Relaxed point defects in Ba2HfTiO6 (Fm-3m)

Each is one defect in a periodic cell, named by the atoms that it adds and removes. Nearby atoms may have rearranged, and its site needn't be the most stable one. Unless it was free, the lattice is the bulk crystal's, which may come from another functional.

One Hf vacancy (Ba12Hf5O36Ti6, net moment 2 μB), relaxed in r2SCAN:
59
Lattice="8.1642 -4.0821 4.0821 -4.0821 4.0821 8.1642 -16.3284 4.0821 20.4105" pbc="T T T"
O -0.001 0.055 2.296
O 4.017 -2.08 4.047
Ti 0.02 0.05 4.087
O -0.036 0.013 6.138
Ba -2.117 2.076 6.104
O 4.009 -2.02 8.134
O 2.057 0.077 8.131
O -2.082 -0.051 8.173
Hf -0.006 0.134 8.167
O -4.021 1.849 8.158
Ba -5.966 2.228 10.066
O -0.031 0.034 10.239
Ba -2.109 2.097 10.214
Ba 2.201 -1.863 10.343
O -2.038 0.012 12.246
Ti 0.054 0.06 12.22
O 1.847 0.087 12.247
O -8.268 1.943 12.246
Hf -4.025 0.033 12.255
O -4.106 2.087 12.316
O -6.146 4.075 12.292
O -0.053 -0.012 14.245
Ba -6.121 2.137 14.29
Ba -2.004 2.118 14.268
O -8.209 4.053 14.324
O -4.089 -0.103 14.399
O -2.178 -0.145 16.324
Hf -0.029 0.009 16.322
O -8.121 2.031 16.305
Ti -8.13 4.149 16.342
Ti -4.049 0.251 16.352
O -4.055 2.034 16.355
O -10.176 4.066 16.352
O -4.084 -0.121 18.266
Ba -10.153 2.04 18.329
Ba -6.141 2.082 18.38
O -8.182 4.084 18.35
O -12.351 4.112 18.457
O -6.161 -0.004 20.334
O -8.173 2.022 20.349
Hf -4.078 0.021 20.415
O -4.097 2.08 20.368
Ti -12.022 4.141 20.399
O -10.247 4.096 20.421
O -14.784 4.244 20.411
Ba -6.062 2.1 22.326
O -12.334 4.087 22.326
Ba -10.122 1.954 22.503
Ba -14.234 6.183 22.587
O -7.645 0.843 24.513
O -10.078 3.944 24.463
O -14.318 4.098 24.544
Hf -12.211 4.078 24.484
O -16.347 6.101 24.581
Ba -10.197 1.994 26.55
O -12.219 4.063 26.512
Ti -12.227 4.131 28.578
O -16.47 6.268 28.569
O -12.214 4.13 30.37
